Relaxed point defects in ZnIn2Se4 (I-4)

Each is one defect in a periodic cell, named by the atoms that it adds and removes. Nearby atoms may have rearranged, and its site needn't be the most stable one. Unless it was free, the lattice is the bulk crystal's, which may come from another functional.

Cu in place of one Zn atom (CuIn16Se32Zn7, charge +3, atomic moments summing to 1.4 μB), relaxed in r2SCAN+rVV10:
56
Lattice="-11.4062 0 0 0 -11.4062 0 -5.7031 -5.7031 11.5371" pbc="T T T"
Zn -5.712 -11.401 0.01
In -2.882 -8.541 0.01
Zn -11.414 -5.696 0.02
Zn -5.709 -5.692 0.006
In -8.546 -2.869 0.007
Cu -11.36 -11.402 0.052
Se -9.867 -10.23 1.508
Se -4.184 -10.207 1.533
Se -7.239 -6.908 1.519
Se -1.512 -6.934 1.535
Se -9.892 -4.488 1.542
Se -4.167 -4.492 1.53
Se -7.23 -1.206 1.528
Se -1.495 -1.153 1.472
In -5.71 -8.55 2.839
In -11.4 -8.585 2.863
In -5.708 -2.857 2.853
In -11.398 -2.817 2.855
Se -4.073 -12.764 4.246
Se -9.779 -7.069 4.247
Se -4.077 -7.066 4.24
Se -13.043 -4.322 4.23
Se -7.339 -4.344 4.248
Se -9.771 -12.744 4.264
Se -13.038 -10.076 4.25
Se -7.333 -10.037 4.256
In -11.418 -5.693 5.732
In -5.708 -5.702 5.745
Zn -14.265 -14.258 5.786
Zn -8.559 -14.252 5.778
In -11.409 -11.409 5.779
In -5.708 -11.411 5.759
Zn -14.249 -8.554 5.764
Zn -8.563 -8.547 5.789
Se -12.733 -13.061 7.305
Se -7.027 -13.056 7.311
Se -10.086 -9.751 7.304
Se -4.367 -9.76 7.291
Se -7.007 -7.353 7.298
Se -12.727 -7.349 7.28
Se -10.087 -4.059 7.284
Se -4.395 -4.064 7.294
In -14.262 -11.42 8.626
In -8.549 -11.39 8.614
In -14.256 -5.701 8.593
In -8.564 -5.714 8.583
Se -12.633 -15.623 10.01
Se -15.908 -12.906 10.029
Se -10.179 -12.888 10.014
Se -12.634 -9.906 10.011
Se -6.92 -9.894 10.035
Se -10.19 -7.185 10.009
Se -6.937 -15.725 10.134
Se -15.886 -7.139 10.09
In -14.257 -14.259 11.51
In -8.575 -8.539 11.515

Cu in place of one Zn atom (CuIn32Se64Zn15, charge -1), relaxed in r2SCAN+rVV10:
112
Lattice="11.4062 11.4062 0 -11.4062 11.4062 0 0 11.4062 11.5371" pbc="T T T"
In 2.858 8.545 0.003
Zn -5.724 11.406 -0.001
Zn -0.006 11.401 0.001
Cu 11.399 11.405 0.002
In -8.576 14.21 0.036
In -2.853 14.249 0.001
Zn -5.71 17.103 0.004
Zn -0.004 17.121 0.011
In -2.826 19.993 0.032
Se -1.512 4.463 1.519
Se -4.208 6.931 1.516
Se 1.49 6.931 1.511
Se -7.225 10.176 1.515
Se -1.512 10.175 1.521
Se 4.194 10.177 1.523
Se -9.932 12.595 1.498
Se -4.214 12.635 1.515
Se 1.493 12.638 1.513
Se 7.205 12.637 1.503
Se -7.215 15.883 1.517
Se -1.514 15.879 1.524
Se 4.189 15.882 1.522
Se -4.208 18.337 1.506
Se 1.495 18.351 1.518
Se -1.498 21.625 1.504
In -11.367 14.241 2.846
In -0.039 19.988 2.845
In -5.712 8.563 2.872
In 0.003 8.556 2.891
In -5.711 14.266 2.885
In -0.002 14.26 2.892
In 5.712 14.254 2.872
In -5.691 19.96 2.883
Se -4.073 10.057 4.241
Se 1.632 10.062 4.249
Se -9.77 15.769 4.247
Se -4.069 15.762 4.246
Se 7.336 15.762 4.242
Se -4.061 21.472 4.236
Se 1.623 21.453 4.238
Se -1.618 7.058 4.265
Se -7.324 12.755 4.257
Se -1.618 12.757 4.265
Se 4.09 12.761 4.256
Se 1.633 15.759 4.251
Se -7.32 18.468 4.26
Se -1.619 18.457 4.255
Se 4.086 18.46 4.256
Se -1.607 24.179 4.251
In -5.695 11.403 5.768
In 0.002 11.397 5.785
Zn 2.845 14.242 5.776
Zn -2.86 14.253 5.779
In -11.396 17.098 5.77
In -5.701 17.101 5.767
In -0.005 17.103 5.767
In 5.706 17.099 5.767
Zn -8.557 19.96 5.779
Zn -2.858 19.951 5.76
Zn 2.833 19.952 5.761
Zn 8.549 19.965 5.776
In -5.702 22.793 5.765
In 0.002 22.804 5.751
Zn -2.851 25.657 5.764
Zn 2.843 25.661 5.765
Se -1.371 9.794 7.292
Se -4.37 13.032 7.291
Se 1.351 13.017 7.298
Se -7.065 15.49 7.283
Se -1.352 15.482 7.289
Se 4.345 15.486 7.284
Se -10.073 18.74 7.296
Se -4.362 18.732 7.288
Se 1.339 18.727 7.293
Se 7.042 18.732 7.291
Se -7.056 21.189 7.286
Se -1.357 21.189 7.277
Se 4.339 21.189 7.274
Se -4.363 24.433 7.284
Se 1.334 24.435 7.287
Se -1.362 26.898 7.285
In -2.851 22.813 8.648
In 2.85 22.817 8.648
In -2.83 11.446 8.694
In -8.552 17.124 8.657
In -2.857 17.103 8.655
In 2.845 17.102 8.666
In -8.579 22.775 8.697
In -2.846 28.528 8.667
Se -1.18 12.895 10.026
Se -4.471 15.609 10.034
Se 1.236 15.599 10.036
Se -6.921 18.617 10.02
Se -1.219 18.613 10.008
Se 4.484 18.614 10.012
Se -4.469 21.315 10.029
Se 1.235 21.313 10.028
Se 6.945 21.314 10.026
Se -6.935 24.317 10.014
Se -1.22 24.317 10.013
Se 4.482 24.318 10.012
Se -4.471 27.015 10.025
Se 1.23 27.025 10.028
Se -1.221 30.03 10.023
Se -10.219 21.333 10.05
In -2.809 14.224 11.501
Zn -0.014 17.091 11.535
In -2.848 19.948 11.533
In -8.592 19.979 11.502
Zn 5.707 22.804 11.535
In 2.853 25.661 11.531
Zn 5.696 28.511 11.535

Cu in place of one Zn atom (CuIn32Se64Zn15, atomic moments summing to 0.8 μB), relaxed in r2SCAN+rVV10:
112
Lattice="11.4062 11.4062 0 -11.4062 11.4062 0 0 11.4062 11.5371" pbc="T T T"
In 8.582 8.599 0.015
In -8.575 14.197 0.006
Zn -0.005 17.124 0.01
Cu 11.352 11.414 0.05
Se -1.509 4.436 1.51
Se -4.198 6.916 1.507
Se 1.491 6.922 1.505
Se -7.2 10.169 1.518
Se -1.515 10.177 1.516
Se 4.183 10.176 1.515
Se -9.912 12.533 1.515
Se -4.204 12.636 1.506
Se 1.495 12.635 1.508
Se 7.187 12.639 1.503
Se -7.231 15.864 1.503
Se -1.515 15.889 1.52
Se 4.181 15.893 1.516
Se -4.2 18.349 1.495
Se 1.491 18.367 1.515
Se -1.532 21.654 1.566
In -5.692 8.543 2.877
In 0.003 8.556 2.875
In 5.706 8.556 2.873
In -5.699 14.266 2.873
In 0.002 14.266 2.877
In 5.701 14.27 2.871
In -0.017 20 2.871
In 0.01 25.62 2.86
Se -4.067 10.056 4.237
Se 1.634 10.062 4.235
Se -7.327 12.76 4.238
Se -1.617 12.761 4.248
Se 4.087 12.764 4.248
Se -9.781 15.748 4.226
Se -4.068 15.769 4.233
Se 1.634 15.771 4.235
Se 7.336 15.764 4.244
Se -7.32 18.455 4.245
Se -1.613 18.465 4.249
Se -4.067 21.464 4.235
Se -1.615 7.053 4.251
Se 4.091 18.46 4.261
Se 1.637 21.459 4.26
Se -1.619 24.165 4.273
Zn 2.844 8.545 5.755
In 0.003 11.4 5.76
In 5.713 11.402 5.753
Zn -2.858 14.254 5.76
Zn 2.843 14.255 5.758
Zn 8.549 14.263 5.779
In -11.401 17.096 5.76
In -5.699 17.1 5.763
In -0.001 17.101 5.762
In 5.708 17.098 5.773
Zn 2.847 19.946 5.779
Zn -2.857 19.951 5.762
Zn 8.552 19.953 5.764
In 0.004 22.798 5.777
In 5.699 22.796 5.753
Zn 2.838 25.654 5.759
Se -1.356 9.788 7.279
Se -4.379 13.033 7.269
Se 1.336 13.038 7.28
Se -7.067 15.483 7.27
Se -1.354 15.478 7.278
Se 4.345 15.477 7.28
Se -10.067 18.739 7.287
Se -4.363 18.73 7.286
Se 1.337 18.72 7.296
Se 7.041 18.741 7.29
Se -7.051 21.184 7.261
Se -1.358 21.179 7.284
Se 4.35 21.19 7.285
Se -4.367 24.437 7.291
Se 1.336 24.44 7.292
Se -1.355 26.905 7.291
In -2.856 11.424 8.64
In 2.872 11.418 8.616
In -8.554 17.112 8.649
In -2.848 17.104 8.648
In -2.849 22.813 8.648
In 2.841 17.088 8.659
In 8.568 17.14 8.662
In 2.853 22.82 8.652
Se -1.213 12.871 10.022
Se -4.474 15.611 10.016
Se 1.224 15.577 10.031
Se -6.918 18.616 10.002
Se -1.213 18.604 10.01
Se 4.475 18.603 10.006
Se -4.465 21.307 10.02
Se 1.233 21.312 10.02
Se 6.94 21.317 10.022
Se -6.914 24.318 10.007
Se -1.216 24.318 10.007
Se 4.484 24.325 10.007
Se -4.458 27.026 10.02
Se 1.229 27.03 10.031
Se -1.205 30.054 10.024
Se -10.15 21.444 10.106
In -2.844 14.223 11.499
Zn -0.01 17.084 11.535
Zn 5.695 17.101 11.532
In -2.844 19.945 11.531
In 2.851 19.947 11.531
In -8.55 19.962 11.52
Zn -5.703 22.803 11.53
Zn -0.006 22.806 11.533
Zn 5.69 22.806 11.53
In -2.842 25.659 11.532
In 2.853 25.66 11.531
Zn 5.696 28.509 11.53
